Relaxed point defects in Y2La4O6P3Cu3 (Cmcm)

Each is one defect in a periodic cell, named by the atoms that it adds and removes. Nearby atoms may have rearranged, and its site needn't be the most stable one. Unless it was free, the lattice is the bulk crystal's, which may come from another functional.

One interstitial O atom (Cu18La24O37P18Y12, charge -2), loosely relaxed in r2SCAN:
109
Lattice="-11.927 0 0 -5.9635 10.3383 0 0 0 -14.9393" pbc="T T T"
O -7.886 4.64 -14.056
O -5.96 7.947 -14.063
O -10.052 8.092 -14.059
O -5.996 1.045 -14.05
O -1.867 0.978 -13.997
O -10.03 1.2 -14.013
O -11.777 4.566 -14.019
O -4.208 4.742 -13.986
O -13.848 8.139 -14.031
Y -12.053 2.368 -13.599
La -3.876 2.358 -13.509
La -13.906 5.625 -13.489
Y -6.029 5.782 -13.484
Y -11.944 9.209 -13.491
La -7.942 2.288 -13.395
La -9.928 5.766 -13.405
La -7.952 9.119 -13.396
La -15.922 9.194 -13.395
Cu -5.957 1.133 -11.244
Cu -1.976 1.147 -11.224
Cu -9.969 1.161 -11.231
P -13.889 3.425 -11.207
P -9.955 3.435 -11.158
P -5.958 3.458 -11.18
Cu -11.927 4.573 -11.215
Cu -7.935 4.596 -11.176
Cu -3.992 4.598 -11.226
P -11.934 6.903 -11.184
P -7.929 6.873 -11.17
P -3.986 6.876 -11.172
Cu -13.904 8.042 -11.242
Cu -9.963 8.046 -11.177
Cu -5.96 8.014 -11.173
P -13.895 10.327 -11.188
P -9.957 10.327 -11.187
P -11.929 0.009 -11.146
La -7.935 2.285 -9.009
La -3.986 2.293 -9.016
La -13.905 5.736 -9.017
La -9.948 5.734 -9.004
La -15.904 9.189 -9.006
La -7.937 9.186 -9.005
Y -11.926 2.308 -8.916
Y -5.956 5.755 -8.912
Y -11.931 9.208 -8.919
O -7.85 4.643 -8.35
O -10.032 8.096 -8.356
O -5.952 1.053 -8.341
O -10.025 1.204 -8.342
O -1.899 1.203 -8.346
O -11.928 4.498 -8.343
O -4.058 4.643 -8.346
O -5.954 7.943 -8.341
O -13.816 8.086 -8.349
O -7.852 2.248 -6.591
O -4.061 2.245 -6.595
O -11.924 2.389 -6.599
O -13.825 5.688 -6.598
O -10.03 5.683 -6.599
O -5.949 5.834 -6.599
O -15.997 9.128 -6.587
O -7.852 9.143 -6.594
O -11.915 9.283 -6.601
Y -5.952 1.132 -6.028
Y -11.924 4.577 -6.024
Y -5.964 8.017 -6.022
La -9.945 1.152 -5.936
La -1.973 1.155 -5.925
La -7.933 4.608 -5.934
La -3.978 4.596 -5.924
La -13.896 8.042 -5.939
La -9.933 8.038 -5.936
P -7.927 0.015 -3.771
P -3.984 0.013 -3.771
Cu -7.926 2.294 -3.764
P -5.953 3.43 -3.762
P -9.954 3.453 -3.781
P -11.924 6.88 -3.793
P -3.991 6.899 -3.753
Cu -15.919 9.178 -3.763
Cu -11.915 9.213 -3.769
P -5.966 10.324 -3.756
Cu -11.917 2.316 -3.726
Cu -3.982 2.289 -3.715
P -13.887 3.464 -3.737
Cu -13.892 5.743 -3.722
Cu -9.96 5.726 -3.708
Cu -5.948 5.755 -3.699
P -7.931 6.9 -3.747
Cu -7.93 9.187 -3.699
La -9.925 1.125 -1.536
Y -6.023 1.104 -1.459
La -7.941 4.597 -1.542
La -9.959 8.042 -1.544
La -13.917 8.106 -1.544
La -1.981 1.265 -1.449
La -3.874 4.535 -1.435
Y -5.975 8.017 -1.45
Y -12.052 4.518 -1.339
O -4.211 2.149 -0.958
O -7.882 2.248 -0.882
O -11.773 2.32 -0.918
O -10.033 5.692 -0.927
O -5.998 5.845 -0.889
O -13.789 5.913 -0.939
O -16.017 9.135 -0.88
O -7.881 9.091 -0.908
O -11.929 9.279 -0.876
O -2.069 3.444 -0.016

One interstitial P atom (Cu18La24O36P19Y12, charge +1), loosely relaxed in r2SCAN:
109
Lattice="-11.927 0 0 -5.9635 10.3383 0 0 0 -14.9393" pbc="T T T"
O -5.96 1.049 -14.074
O -10.023 1.208 -14.133
O -1.905 1.199 -14.127
O -11.924 4.51 -14.15
O -7.866 4.651 -14.084
O -4.072 4.655 -14.083
O -5.966 7.943 -14.098
O -13.825 8.092 -14.061
O -10.022 8.091 -14.062
Y -11.93 2.321 -13.838
La -9.947 5.742 -13.456
Y -5.973 5.759 -13.544
Y -11.929 9.202 -13.516
La -7.935 9.176 -13.455
La -7.926 2.296 -13.443
La -3.999 2.306 -13.44
La -13.914 5.741 -13.437
La -15.917 9.179 -13.445
Cu -9.938 1.145 -11.208
Cu -5.969 1.123 -11.207
Cu -1.996 1.134 -11.213
P -11.935 2.274 -11.203
P -5.964 3.437 -11.209
P -9.776 3.52 -11.208
P -2.153 3.543 -11.205
Cu -11.923 4.583 -11.209
Cu -7.839 4.656 -11.206
Cu -4.114 4.674 -11.206
P -15.895 6.894 -11.206
P -11.926 6.901 -11.208
P -7.949 6.889 -11.203
Cu -5.96 7.897 -11.206
Cu -9.959 8.046 -11.206
Cu -13.894 8.054 -11.206
P -5.944 10.142 -11.209
P -13.895 10.325 -11.201
P -9.96 10.322 -11.207
La -7.923 2.306 -8.973
La -4.004 2.303 -8.975
La -13.913 5.746 -8.975
La -9.953 5.742 -8.96
La -15.924 9.178 -8.971
La -7.932 9.182 -8.96
Y -5.97 5.755 -8.868
Y -11.925 9.198 -8.896
Y -11.924 2.317 -8.569
O -13.827 8.097 -8.351
O -5.963 1.047 -8.339
O -10.015 1.207 -8.276
O -1.905 1.204 -8.282
O -11.926 4.507 -8.259
O -7.87 4.658 -8.327
O -4.067 4.653 -8.328
O -5.969 7.94 -8.314
O -10.017 8.09 -8.349
O -7.844 2.24 -6.566
O -4.075 2.245 -6.567
O -13.833 5.701 -6.56
O -10.024 5.707 -6.556
O -5.967 5.838 -6.57
O -15.983 9.122 -6.564
O -7.871 9.123 -6.562
O -11.926 9.28 -6.59
O -11.926 2.405 -6.366
Y -5.955 1.127 -6.015
Y -5.958 8.022 -5.998
La -9.911 1.132 -5.856
La -2.007 1.132 -5.859
Y -11.925 4.625 -5.926
La -7.937 4.596 -5.917
La -3.99 4.604 -5.916
La -13.902 8.038 -5.929
La -9.951 8.046 -5.921
P -7.919 0.002 -3.74
P -4.008 0.005 -3.734
Cu -11.922 2.311 -3.739
Cu -7.914 2.286 -3.736
Cu -4.005 2.286 -3.736
P -5.962 3.429 -3.734
P -13.912 3.463 -3.74
P -9.942 3.463 -3.734
Cu -13.909 5.741 -3.736
Cu -9.941 5.739 -3.736
Cu -5.96 5.761 -3.737
P -11.928 6.867 -3.735
P -7.93 6.899 -3.741
P -3.997 6.899 -3.735
Cu -15.908 9.162 -3.736
Cu -11.923 9.196 -3.737
Cu -7.939 9.166 -3.736
P -5.961 10.295 -3.734
La -9.91 1.131 -1.61
La -2.009 1.137 -1.613
La -7.939 4.603 -1.555
La -3.985 4.6 -1.553
Y -5.962 1.124 -1.459
Y -11.93 4.621 -1.545
La -13.904 8.045 -1.542
La -9.947 8.042 -1.548
Y -5.963 8.019 -1.474
O -11.927 2.403 -1.103
O -7.845 2.246 -0.909
O -4.079 2.241 -0.907
O -13.832 5.706 -0.912
O -10.028 5.705 -0.918
O -5.963 5.836 -0.903
O -15.988 9.121 -0.91
O -7.87 9.128 -0.913
O -11.922 9.278 -0.884

One interstitial P atom (Cu18La24O36P19Y12, charge -1), loosely relaxed in r2SCAN:
109
Lattice="-11.927 0 0 -5.9635 10.3383 0 0 0 -14.9393" pbc="T T T"
O -1.8 1.061 -14.29
O -11.771 4.521 -14.293
O -9.895 1.141 -14.161
O -5.998 1.034 -14.114
O -7.851 4.651 -14.07
O -4.097 4.679 -14.127
O -5.942 7.95 -14.085
O -13.818 8.141 -14.097
O -10.036 8.112 -14.069
Y -11.773 2.255 -13.78
La -4.024 2.298 -13.503
La -13.896 5.76 -13.504
Y -5.958 5.767 -13.501
Y -11.929 9.212 -13.523
La -7.914 2.303 -13.425
La -9.952 5.744 -13.445
La -15.899 9.177 -13.426
La -7.922 9.201 -13.448
P -13.606 3.239 -12.305
P -11.926 0.035 -11.215
P -7.93 0.001 -11.21
P -3.981 0.027 -11.212
Cu -5.964 1.138 -11.218
Cu -9.962 1.173 -11.22
Cu -1.973 1.21 -11.246
P -9.969 3.445 -11.221
P -5.954 3.466 -11.225
Cu -11.986 4.549 -11.237
Cu -7.942 4.611 -11.21
P -15.903 6.896 -11.217
P -11.944 6.893 -11.218
P -7.928 6.891 -11.205
Cu -5.961 8.037 -11.209
Cu -13.894 8.063 -11.224
Cu -9.963 8.064 -11.229
Cu -4.044 4.65 -11.019
P -2.109 3.547 -10.324
La -7.97 2.311 -9.015
La -9.967 5.748 -9.018
La -15.933 9.229 -9.013
La -7.942 9.21 -9.022
La -4.086 2.259 -8.87
Y -5.989 5.791 -8.878
La -13.901 5.872 -8.859
Y -11.935 9.225 -8.913
Y -11.971 2.358 -8.807
O -7.866 4.653 -8.357
O -10.042 8.112 -8.369
O -6.049 1.033 -8.304
O -10.033 1.226 -8.343
O -5.955 7.972 -8.341
O -13.836 8.208 -8.316
O -1.911 1.134 -8.223
O -11.871 4.572 -8.207
O -4.13 4.701 -8.237
O -7.886 2.257 -6.574
O -9.986 5.73 -6.563
O -6.004 5.879 -6.567
O -7.872 9.113 -6.578
O -15.997 9.161 -6.577
O -11.912 9.291 -6.57
O -4.114 2.235 -6.508
O -11.931 2.414 -6.544
O -13.826 5.749 -6.495
Y -6.003 1.13 -5.987
Y -11.897 4.614 -5.973
Y -5.97 8.05 -6.025
La -1.973 1.143 -5.897
La -9.961 1.17 -5.937
La -7.94 4.615 -5.944
La -4.005 4.623 -5.902
La -13.901 8.096 -5.907
La -9.941 8.054 -5.95
P -7.915 0.022 -3.761
Cu -7.92 2.306 -3.765
Cu -3.99 2.295 -3.758
P -9.94 3.473 -3.771
Cu -13.893 5.749 -3.762
Cu -9.93 5.751 -3.752
Cu -5.956 5.776 -3.751
P -7.921 6.908 -3.758
Cu -15.905 9.182 -3.763
Cu -7.926 9.174 -3.753
P -5.95 10.313 -3.769
P -3.992 0.014 -3.743
Cu -11.909 2.321 -3.723
P -5.959 3.441 -3.746
P -13.893 3.469 -3.748
P -11.914 6.882 -3.743
P -3.991 6.914 -3.743
Cu -11.909 9.21 -3.744
La -9.877 1.124 -1.626
La -1.96 1.118 -1.617
La -7.915 4.609 -1.551
La -3.986 4.611 -1.565
La -13.891 8.05 -1.562
La -9.933 8.055 -1.553
Y -5.956 1.132 -1.485
Y -11.871 4.614 -1.546
Y -5.946 8.015 -1.468
O -11.84 2.374 -1.07
O -9.946 5.741 -0.968
O -4.079 2.245 -0.938
O -7.831 2.264 -0.933
O -13.815 5.711 -0.946
O -5.968 5.849 -0.904
O -15.977 9.12 -0.929
O -7.853 9.062 -0.946
O -11.922 9.288 -0.918

One interstitial P atom (Cu18La24O36P19Y12, charge -3), loosely relaxed in r2SCAN:
109
Lattice="-11.927 0 0 -5.9635 10.3383 0 0 0 -14.9393" pbc="T T T"
O -6.047 0.923 -14.01
O -1.744 1.093 -14.031
O -9.977 1.258 -13.954
O -11.878 4.452 -14.012
O -8.026 4.585 -13.988
O -13.798 8.145 -13.985
O -10.026 8.063 -14.013
O -6.015 8.065 -13.993
P -4.219 4.384 -13.796
Y -6.263 5.893 -13.512
Y -11.94 9.129 -13.46
La -3.928 1.843 -13.394
Y -11.892 2.294 -13.449
La -7.891 2.281 -13.354
La -9.998 5.708 -13.367
La -13.811 5.792 -13.437
La -15.905 9.153 -13.444
La -7.943 9.165 -13.379
Cu -4.032 4.525 -11.496
Cu -9.954 1.126 -11.183
Cu -11.948 4.533 -11.167
P -7.94 6.847 -11.199
P -11.939 6.876 -11.159
Cu -13.917 8.02 -11.15
Cu -5.957 7.983 -11.165
P -5.953 10.31 -11.152
Cu -5.974 1.079 -11.109
Cu -1.96 1.102 -11.099
P -9.965 3.406 -11.129
P -1.969 3.376 -11.099
Cu -7.944 4.565 -11.137
P -3.992 6.842 -11.079
Cu -9.961 7.992 -11.149
P -13.906 10.29 -11.127
P -9.965 10.25 -11.074
P -5.995 3.399 -10.963
La -7.94 2.266 -8.96
La -4.006 2.301 -8.996
La -13.953 5.679 -9.022
La -9.969 5.698 -8.969
La -7.931 9.142 -8.96
La -15.919 9.151 -8.984
Y -11.945 2.287 -8.886
Y -5.935 5.685 -8.917
Y -11.932 9.174 -8.876
O -5.974 1.007 -8.297
O -1.894 1.145 -8.323
O -10.048 1.184 -8.31
O -11.923 4.475 -8.314
O -7.893 4.644 -8.321
O -4.054 4.616 -8.28
O -5.973 7.893 -8.322
O -10.028 8.045 -8.328
O -13.817 8.058 -8.33
O -4.071 2.211 -6.569
O -11.953 2.377 -6.569
O -13.828 5.653 -6.583
O -10.042 5.659 -6.571
O -5.968 5.786 -6.591
O -15.996 9.121 -6.588
O -7.861 9.108 -6.577
O -11.923 9.25 -6.581
O -7.857 2.219 -6.547
Y -5.95 1.093 -5.998
Y -11.936 4.561 -6.01
Y -5.956 7.98 -6.022
La -9.967 1.128 -5.921
La -1.99 1.117 -5.917
La -7.938 4.584 -5.923
La -3.986 4.567 -5.909
La -13.903 8.009 -5.937
La -9.945 8.02 -5.912
P -4.015 6.907 -3.886
Cu -11.936 2.3 -3.759
Cu -7.923 2.274 -3.764
P -9.968 3.442 -3.776
Cu -13.904 5.724 -3.757
Cu -9.963 5.716 -3.756
P -11.934 6.855 -3.777
P -7.949 6.877 -3.81
Cu -15.911 9.175 -3.757
P -13.894 10.332 -3.755
P -9.958 10.315 -3.776
P -5.959 10.301 -3.776
Cu -3.99 2.262 -3.666
P -5.953 3.416 -3.695
P -1.985 3.44 -3.712
Cu -5.976 5.753 -3.746
Cu -7.921 9.146 -3.714
Cu -11.93 9.178 -3.709
La -1.924 1.086 -1.526
La -9.92 1.237 -1.511
Y -11.882 4.535 -1.453
La -7.995 4.548 -1.522
La -3.996 4.842 -1.533
La -14.027 7.984 -1.49
La -9.941 8.025 -1.509
Y -5.962 1.039 -1.41
Y -5.798 7.985 -1.369
O -13.609 5.65 -0.905
O -10.046 5.69 -0.882
O -7.886 9.096 -0.88
O -11.908 9.209 -0.862
O -16.027 9.458 -0.866
O -4.007 1.786 -0.846
O -7.821 2.221 -0.845
O -11.898 2.383 -0.844
O -6.366 5.904 -0.842
O -15.888 6.93 -0.678

One interstitial P atom (Cu18La24O36P19Y12, charge -2, atomic moments summing to 0.5 μB), loosely relaxed in r2SCAN:
109
Lattice="-11.927 0 0 -5.9635 10.3383 0 0 0 -14.9393" pbc="T T T"
O -1.827 1.042 -14.275
O -11.78 4.562 -14.283
O -4.152 4.71 -14.221
O -6.042 1.031 -14.144
O -9.973 1.185 -14.125
O -7.852 4.648 -14.071
O -5.941 7.956 -14.088
O -10.046 8.115 -14.066
O -13.834 8.193 -14.124
Y -11.903 2.323 -13.708
La -4.051 2.282 -13.556
La -13.896 5.806 -13.566
Y -5.959 5.77 -13.526
Y -11.938 9.223 -13.522
La -7.946 2.305 -13.425
La -9.961 5.743 -13.428
La -15.916 9.204 -13.425
La -7.927 9.204 -13.426
P -13.849 3.406 -12.289
P -11.93 0.04 -11.215
P -3.97 0.037 -11.22
Cu -5.956 1.145 -11.222
Cu -9.963 1.173 -11.22
Cu -1.967 1.277 -11.223
P -9.974 3.446 -11.218
P -5.899 3.471 -11.221
Cu -12.031 4.52 -11.222
Cu -3.842 4.529 -11.214
Cu -7.913 4.606 -11.221
P -3.952 6.84 -11.218
P -11.948 6.881 -11.22
P -7.926 6.889 -11.22
Cu -5.941 8.012 -11.221
Cu -13.898 8.054 -11.221
Cu -9.968 8.066 -11.223
P -13.887 10.337 -11.218
P -13.857 3.413 -10.155
La -7.947 2.305 -9.017
La -9.96 5.743 -9.017
La -15.916 9.207 -9.016
La -7.93 9.201 -9.017
La -4.044 2.28 -8.885
La -13.894 5.807 -8.872
Y -5.961 5.772 -8.912
Y -11.936 9.223 -8.918
Y -11.915 2.327 -8.741
O -7.853 4.647 -8.369
O -5.94 7.958 -8.352
O -10.046 8.113 -8.373
O -6.041 1.032 -8.3
O -9.979 1.191 -8.315
O -13.833 8.194 -8.316
O -1.843 1.043 -8.168
O -11.781 4.565 -8.159
O -4.153 4.714 -8.219
O -7.869 2.264 -6.567
O -6.009 5.876 -6.57
O -15.995 9.148 -6.572
O -7.865 9.069 -6.562
O -11.917 9.29 -6.57
O -4.106 2.228 -6.514
O -11.89 2.394 -6.487
O -13.81 5.748 -6.498
O -9.954 5.747 -6.539
Y -5.989 1.131 -5.997
Y -11.879 4.616 -5.961
Y -5.963 8.032 -6.028
La -9.937 8.058 -5.95
La -1.97 1.128 -5.89
La -9.928 1.153 -5.916
La -7.929 4.617 -5.95
La -3.997 4.619 -5.911
La -13.9 8.081 -5.921
P -7.92 0.027 -3.752
P -3.993 0.012 -3.751
Cu -7.927 2.309 -3.753
Cu -3.995 2.293 -3.756
P -5.964 3.443 -3.751
P -13.894 3.469 -3.752
P -9.944 3.475 -3.753
Cu -13.894 5.753 -3.756
Cu -9.932 5.753 -3.753
Cu -5.959 5.778 -3.752
P -11.914 6.887 -3.75
P -7.925 6.91 -3.753
P -3.994 6.919 -3.75
Cu -15.91 9.187 -3.753
Cu -11.912 9.214 -3.752
Cu -7.928 9.175 -3.751
P -5.954 10.317 -3.752
Cu -11.912 2.323 -3.747
La -1.97 1.128 -1.611
La -9.928 1.152 -1.581
La -7.929 4.618 -1.551
La -3.998 4.615 -1.591
La -13.9 8.079 -1.58
Y -5.988 1.13 -1.505
Y -11.88 4.617 -1.539
Y -5.964 8.032 -1.471
La -9.936 8.056 -1.549
O -4.105 2.225 -0.986
O -11.887 2.396 -1.024
O -13.812 5.748 -1
O -9.953 5.748 -0.965
O -7.867 2.265 -0.935
O -6.006 5.875 -0.931
O -15.995 9.145 -0.93
O -7.866 9.07 -0.941
O -11.917 9.289 -0.931

One interstitial La atom (Cu18La25O36P18Y12, charge +3), loosely relaxed in r2SCAN:
109
Lattice="-11.927 0 0 -5.9635 10.3383 0 0 0 -14.9393" pbc="T T T"
La -13.693 3.443 -14.908
O -6.007 1.045 -14.057
O -1.732 1.218 -14.071
O -7.88 4.642 -14.066
O -4.004 4.661 -14.103
O -5.951 7.941 -14.066
O -10.028 8.077 -14.07
O -10.053 1.218 -14.026
O -13.838 8.149 -14.041
O -11.943 4.342 -13.766
Y -5.963 5.747 -13.511
Y -11.914 9.202 -13.497
La -7.966 2.298 -13.399
La -9.982 5.714 -13.425
La -15.933 9.211 -13.404
La -7.933 9.184 -13.42
La -4.167 2.221 -13.266
La -13.931 5.988 -13.171
Y -11.724 2.148 -12.936
Cu -2.002 1.139 -11.152
P -2.003 3.431 -11.24
P -5.986 3.469 -11.225
Cu -11.941 4.595 -11.206
Cu -7.941 4.616 -11.192
Cu -4.02 4.61 -11.182
P -11.923 6.936 -11.193
P -7.952 6.878 -11.223
P -4.019 6.893 -11.185
Cu -9.955 8.047 -11.212
Cu -5.991 8.001 -11.197
P -9.973 10.312 -11.236
P -5.969 10.313 -11.15
Cu -5.989 1.121 -11.143
P -9.93 3.44 -11.129
Cu -13.914 8.078 -11.087
P -13.901 10.329 -11.148
Cu -9.931 1.129 -10.995
La -7.924 2.303 -8.974
La -4.004 2.29 -8.987
La -13.91 5.729 -8.981
La -9.958 5.743 -8.99
La -15.936 9.163 -8.964
La -7.953 9.174 -8.99
Y -11.932 2.319 -8.885
Y -5.972 5.762 -8.905
Y -11.94 9.205 -8.909
O -5.953 1.054 -8.351
O -10.033 1.199 -8.38
O -1.913 1.214 -8.384
O -4.067 4.637 -8.372
O -7.865 4.666 -8.359
O -13.835 8.071 -8.368
O -10.034 8.096 -8.368
O -11.941 4.503 -8.345
O -5.993 7.938 -8.337
O -7.863 2.231 -6.58
O -4.073 2.245 -6.569
O -11.935 2.385 -6.598
O -13.84 5.681 -6.563
O -10.04 5.694 -6.559
O -5.947 5.83 -6.592
O -15.999 9.127 -6.575
O -7.872 9.157 -6.577
O -11.951 9.285 -6.606
Y -11.936 4.568 -6.054
Y -5.972 1.123 -6.034
La -1.98 1.162 -5.963
La -7.923 4.594 -5.965
La -3.997 4.596 -5.951
Y -5.975 8.018 -6.028
La -13.916 8.054 -5.951
La -9.963 8.069 -5.977
La -9.952 1.142 -5.948
Cu -9.922 5.759 -3.946
Cu -11.933 2.296 -3.753
Cu -4.011 2.274 -3.757
P -9.931 3.448 -3.811
Cu -13.92 5.749 -3.791
Cu -5.975 5.763 -3.79
P -11.93 6.911 -3.787
P -7.931 6.897 -3.792
Cu -7.94 9.152 -3.843
P -5.954 10.293 -3.757
P -7.947 0.009 -3.723
Cu -7.931 2.274 -3.746
P -5.98 3.418 -3.714
P -2.004 3.455 -3.724
P -4.007 6.915 -3.713
Cu -15.908 9.18 -3.731
Cu -11.942 9.224 -3.741
P -9.979 10.334 -3.748
Y -11.729 4.729 -1.995
La -1.998 0.913 -1.761
La -4.146 4.672 -1.668
La -9.983 1.185 -1.523
La -7.972 4.596 -1.545
La -13.894 8.04 -1.524
La -9.964 8.022 -1.543
Y -5.956 1.14 -1.433
Y -5.942 8.024 -1.447
O -11.959 2.553 -1.163
O -7.879 2.247 -0.879
O -13.668 5.647 -0.873
O -10.06 5.679 -0.918
O -6.006 5.842 -0.888
O -7.87 9.079 -0.906
O -15.99 9.155 -0.877
O -11.919 9.286 -0.877
O -3.997 2.231 -0.83

One interstitial La atom (Cu18La25O36P18Y12, charge +2, atomic moments summing to 0.7 μB), loosely relaxed in r2SCAN:
109
Lattice="-11.927 0 0 -5.9635 10.3383 0 0 0 -14.9393" pbc="T T T"
La -13.767 3.443 -14.922
O -6.014 1.044 -14.054
O -7.881 4.635 -14.058
O -4.036 4.665 -14.1
O -5.94 7.942 -14.057
O -10.038 8.075 -14.062
O -13.833 8.157 -14.055
O -10.047 1.204 -14.029
O -1.735 1.193 -14.043
O -11.916 4.346 -13.777
Y -5.971 5.752 -13.51
Y -11.92 9.204 -13.5
La -7.973 2.297 -13.402
La -9.986 5.715 -13.421
La -15.919 9.206 -13.409
La -7.936 9.182 -13.422
La -4.162 2.22 -13.269
La -13.915 5.937 -13.218
Y -11.736 2.167 -12.99
Cu -2 1.14 -11.164
P -2.004 3.429 -11.218
P -5.989 3.468 -11.225
Cu -11.94 4.588 -11.205
Cu -7.942 4.617 -11.19
Cu -4.021 4.61 -11.188
P -11.923 6.933 -11.173
P -7.949 6.88 -11.209
P -4.015 6.891 -11.171
Cu -9.954 8.046 -11.21
Cu -5.987 8.005 -11.199
P -13.904 10.326 -11.155
P -9.975 10.312 -11.229
Cu -5.992 1.12 -11.14
P -9.934 3.437 -11.13
Cu -13.912 8.073 -11.102
P -5.967 10.322 -11.15
Cu -9.932 1.131 -11.024
La -7.928 2.299 -8.979
La -3.999 2.294 -8.989
La -13.908 5.728 -8.989
La -9.96 5.742 -8.994
La -15.931 9.164 -8.973
La -7.951 9.173 -8.996
Y -11.937 2.317 -8.893
Y -5.973 5.767 -8.908
Y -11.943 9.199 -8.911
O -5.954 1.052 -8.355
O -10.033 1.2 -8.375
O -1.916 1.21 -8.375
O -4.071 4.638 -8.367
O -7.865 4.66 -8.358
O -13.836 8.074 -8.356
O -10.035 8.097 -8.362
O -11.937 4.502 -8.342
O -5.987 7.943 -8.335
O -7.86 2.23 -6.584
O -4.073 2.248 -6.573
O -11.936 2.386 -6.604
O -13.838 5.681 -6.572
O -10.037 5.695 -6.561
O -5.952 5.834 -6.592
O -15.997 9.13 -6.579
O -7.871 9.151 -6.587
O -11.95 9.285 -6.606
Y -11.934 4.567 -6.051
Y -5.967 1.121 -6.033
La -1.977 1.158 -5.955
La -7.925 4.591 -5.963
Y -5.972 8.023 -6.026
La -9.963 8.072 -5.968
La -9.957 1.147 -5.945
La -3.995 4.6 -5.948
La -13.914 8.051 -5.946
Cu -9.925 5.759 -3.931
P -4.011 -0.001 -3.755
Cu -4.009 2.276 -3.758
P -9.932 3.453 -3.806
Cu -13.919 5.749 -3.78
Cu -5.977 5.765 -3.794
P -11.928 6.91 -3.791
P -7.932 6.899 -3.789
Cu -7.937 9.155 -3.834
P -5.954 10.298 -3.773
P -7.946 0.009 -3.733
Cu -11.931 2.3 -3.736
Cu -7.931 2.274 -3.747
P -5.98 3.42 -3.723
P -2.001 3.455 -3.741
P -4.008 6.915 -3.716
Cu -15.908 9.18 -3.732
Cu -11.938 9.226 -3.74
Y -11.734 4.727 -1.952
La -1.972 0.942 -1.715
La -4.151 4.671 -1.665
La -9.99 1.181 -1.522
La -7.96 4.587 -1.535
La -13.886 8.04 -1.523
La -9.961 8.021 -1.537
Y -5.957 1.145 -1.431
Y -5.945 8.029 -1.441
O -11.92 2.567 -1.145
O -7.885 2.244 -0.882
O -13.673 5.666 -0.912
O -10.04 5.683 -0.918
O -6.013 5.852 -0.886
O -15.992 9.148 -0.884
O -7.867 9.059 -0.894
O -11.911 9.295 -0.882
O -4.024 2.234 -0.827

One interstitial Y atom (Cu18La24O36P18Y13, charge +3), loosely relaxed in r2SCAN:
109
Lattice="-11.927 0 0 -5.9635 10.3383 0 0 0 -14.9393" pbc="T T T"
Y -13.663 3.435 -14.901
O -5.968 1.061 -14.079
O -7.882 4.647 -14.05
O -3.891 4.607 -14.08
O -13.828 8.122 -14.056
O -10.026 8.073 -14.059
O -10.08 1.24 -14.035
O -1.75 1.357 -14.035
O -5.949 7.937 -14.046
O -12.045 4.286 -13.763
Y -5.953 5.738 -13.488
Y -11.915 9.208 -13.5
La -7.959 2.291 -13.398
La -10 5.702 -13.417
La -15.925 9.219 -13.399
La -7.932 9.191 -13.4
La -4.122 2.234 -13.258
La -13.92 5.956 -13.162
Y -11.76 2.161 -12.912
P -5.981 3.472 -11.221
Cu -11.935 4.595 -11.16
Cu -7.936 4.618 -11.192
Cu -4.015 4.61 -11.159
P -11.919 6.933 -11.18
P -7.953 6.879 -11.231
P -4.015 6.892 -11.187
Cu -9.955 8.045 -11.212
Cu -5.989 7.996 -11.193
P -13.896 10.329 -11.173
P -9.971 10.31 -11.22
Cu -5.983 1.125 -11.135
Cu -2 1.133 -11.116
P -9.924 3.444 -11.127
P -1.996 3.429 -11.14
Cu -13.909 8.078 -11.08
P -5.967 10.304 -11.142
Cu -9.928 1.13 -10.983
La -7.924 2.303 -8.967
La -3.997 2.296 -8.974
La -13.911 5.728 -8.966
La -9.948 5.747 -8.969
La -15.93 9.164 -8.96
La -7.952 9.162 -8.972
Y -11.941 2.323 -8.875
Y -5.977 5.766 -8.889
Y -11.939 9.206 -8.901
O -10.027 1.197 -8.386
O -1.913 1.192 -8.368
O -4.08 4.647 -8.358
O -13.834 8.085 -8.367
O -10.036 8.096 -8.351
O -5.96 1.053 -8.348
O -11.929 4.512 -8.33
O -7.863 4.66 -8.347
O -5.984 7.941 -8.327
O -7.861 2.226 -6.569
O -4.078 2.244 -6.566
O -11.924 2.381 -6.599
O -13.84 5.701 -6.56
O -5.964 5.838 -6.573
O -15.996 9.135 -6.569
O -7.871 9.137 -6.557
O -11.95 9.289 -6.593
O -10.031 5.695 -6.536
Y -5.966 1.125 -6.027
La -1.975 1.159 -5.956
Y -11.94 4.565 -6.042
Y -5.967 8.022 -6.014
La -9.966 8.069 -5.958
La -9.954 1.148 -5.944
La -7.925 4.585 -5.949
La -4 4.601 -5.945
La -13.916 8.06 -5.947
Cu -9.923 5.758 -3.923
Cu -4.007 2.277 -3.765
P -9.928 3.445 -3.783
P -1.999 3.46 -3.825
Cu -13.918 5.756 -3.802
Cu -5.971 5.763 -3.776
P -11.93 6.922 -3.776
Cu -7.937 9.151 -3.839
P -7.952 0.01 -3.688
Cu -11.932 2.299 -3.745
Cu -7.928 2.274 -3.723
P -5.976 3.418 -3.695
P -7.929 6.896 -3.749
P -4.004 6.917 -3.7
Cu -15.909 9.182 -3.709
Cu -11.943 9.232 -3.721
P -9.978 10.336 -3.737
P -5.953 10.296 -3.748
Y -11.766 4.726 -1.986
La -1.999 0.939 -1.758
La -4.099 4.659 -1.659
La -10 1.19 -1.512
La -7.957 4.594 -1.526
La -13.894 8.036 -1.524
La -9.962 8.015 -1.53
Y -5.944 1.154 -1.432
Y -5.943 8.02 -1.423
O -12.093 2.595 -1.188
O -7.883 2.237 -0.872
O -13.687 5.503 -0.878
O -10.078 5.66 -0.891
O -7.866 9.102 -0.869
O -15.987 9.159 -0.868
O -11.921 9.294 -0.876
O -3.878 2.293 -0.83
O -5.964 5.826 -0.844
